Relaxed structures: F-43m GaSb(100) on I4/mcm SrS2(001)

2 cells of GaSb(100) on 1 of SrS2(001), with [001] along [010]; the film is strained by −0.1% and −0.1% in the plane and +0.3% along its normal. The learned potential PET-MAD placed the film on the substrate, for up to three pairs of terminations. DFT then relaxed up to 6 Å on each side of the interface, with the rest of the substrate held and the rest of the film rigid, and the same atoms of each slab alone.

The interface (16 Ga, 20 S, 16 Sb and 10 Sr atoms), relaxed in r2SCAN+rVV10:
62
Lattice="6.1029 0 0 0 6.1029 0 0 0 56" pbc="T T F"
S 2.316 0.745 6.734
S 3.786 5.364 6.733
Sr 0.003 6.098 8.349
Sr 3.056 3.053 8.358
S 0.743 2.308 10.204
S 5.358 3.8 10.211
S 3.799 0.743 10.309
S 2.304 5.358 10.31
Sr 0 0 12.178
Sr 3.051 3.051 12.178
S 2.308 0.743 14.087
S 5.359 2.308 14.087
S 0.743 3.795 14.087
S 3.795 5.359 14.087
Sr 0 0 15.996
Sr 3.051 3.051 15.996
S 3.795 0.743 17.904
S 0.743 2.308 17.904
S 5.359 3.795 17.904
S 2.308 5.359 17.904
Sr 0 0 19.813
Sr 3.051 3.051 19.813
S 2.294 0.74 21.609
S 3.812 5.37 21.593
S 5.372 2.28 21.81
S 0.727 3.819 21.855
Sr 3.11 3.087 23.648
Sr 6.048 6.101 23.839
S 3.059 0.075 24.687
S 5.561 3.366 25.387
Ga 2.738 5.488 26.731
Sb 4.385 3.604 27.543
Sb 0.794 0.743 27.654
Ga 2.767 1.846 29.039
Ga 5.949 5.027 29.24
Sb 4.311 0.412 30.674
Sb 1.362 3.449 30.666
Ga 5.857 1.959 32.2
Ga 2.806 5.01 32.2
Sb 1.28 0.433 33.731
Sb 4.332 3.484 33.731
Ga 2.806 1.959 35.263
Ga 5.857 5.01 35.263
Sb 4.332 0.433 36.794
Sb 1.28 3.484 36.794
Ga 5.857 1.959 38.325
Ga 2.806 5.01 38.325
Sb 1.28 0.433 39.857
Sb 4.332 3.484 39.857
Ga 2.806 1.959 41.388
Ga 5.857 5.01 41.388
Sb 4.332 0.433 42.919
Sb 1.28 3.484 42.919
Ga 5.857 1.959 44.451
Ga 2.806 5.01 44.451
Sb 1.275 0.443 45.971
Sb 4.341 3.479 45.972
Ga 2.807 1.96 47.548
Ga 5.858 5.013 47.546
Sb 4.101 0.203 49.155
Sb 1.521 3.728 49.156
Ga 5.863 1.965 49.263

The strained slab of F-43m GaSb(100) alone (16 Ga and 16 Sb atoms), relaxed in r2SCAN+rVV10:
32
Lattice="6.1029 0 0 0 6.1029 0 0 0 35.84" pbc="T T F"
Ga 2.796 5.024 6.979
Sb 1.031 0.689 7.079
Sb 4.563 3.258 7.079
Ga 2.798 1.973 8.715
Ga 5.849 5.025 8.714
Sb 4.321 0.443 10.268
Sb 1.277 3.503 10.268
Ga 5.852 1.971 11.79
Ga 2.801 5.022 11.79
Sb 1.275 0.445 13.322
Sb 4.327 3.497 13.322
Ga 2.801 1.971 14.853
Ga 5.852 5.022 14.853
Sb 4.327 0.445 16.384
Sb 1.275 3.497 16.384
Ga 5.852 1.971 17.916
Ga 2.801 5.022 17.916
Sb 1.275 0.445 19.447
Sb 4.327 3.497 19.447
Ga 2.801 1.971 20.979
Ga 5.852 5.022 20.979
Sb 4.327 0.445 22.51
Sb 1.275 3.497 22.51
Ga 5.852 1.971 24.041
Ga 2.801 5.022 24.041
Sb 1.27 0.455 25.561
Sb 4.335 3.491 25.562
Ga 2.801 1.972 27.138
Ga 5.853 5.025 27.136
Sb 4.096 0.215 28.745
Sb 1.516 3.74 28.746
Ga 5.858 1.978 28.853

The strained slab of F-43m GaSb(100) alone (16 Ga and 16 Sb atoms), relaxed in r2SCAN+rVV10:
32
Lattice="6.1029 0 0 0 6.1029 0 0 0 38.4" pbc="T T F"
Sb 5.523 3.634 6.829
Ga 5.011 1.843 8.548
Ga 1.21 4.146 8.55
Sb 3.056 2.945 9.992
Sb 0.108 6.101 9.993
Ga 4.569 4.588 11.492
Ga 1.538 1.517 11.594
Sb 0.008 3.05 13.074
Sb 3.059 6.102 13.074
Ga 4.585 1.525 14.605
Ga 1.534 4.576 14.605
Sb 3.059 3.05 16.137
Sb 0.008 6.102 16.137
Ga 1.534 1.525 17.668
Ga 4.585 4.576 17.668
Sb 0.008 3.05 19.199
Sb 3.059 6.102 19.199
Ga 4.585 1.525 20.731
Ga 1.534 4.576 20.731
Sb 3.059 3.05 22.262
Sb 0.008 6.102 22.262
Ga 1.534 1.525 23.794
Ga 4.585 4.576 23.794
Sb 0.008 3.05 25.325
Sb 3.059 6.102 25.325
Ga 4.598 1.543 26.86
Ga 1.516 4.561 26.864
Sb 0.013 0.01 28.413
Sb 3.068 3.058 28.414
Ga 1.948 1.128 29.837
Ga 4.195 4.989 29.839
Sb 3.014 6.058 31.826
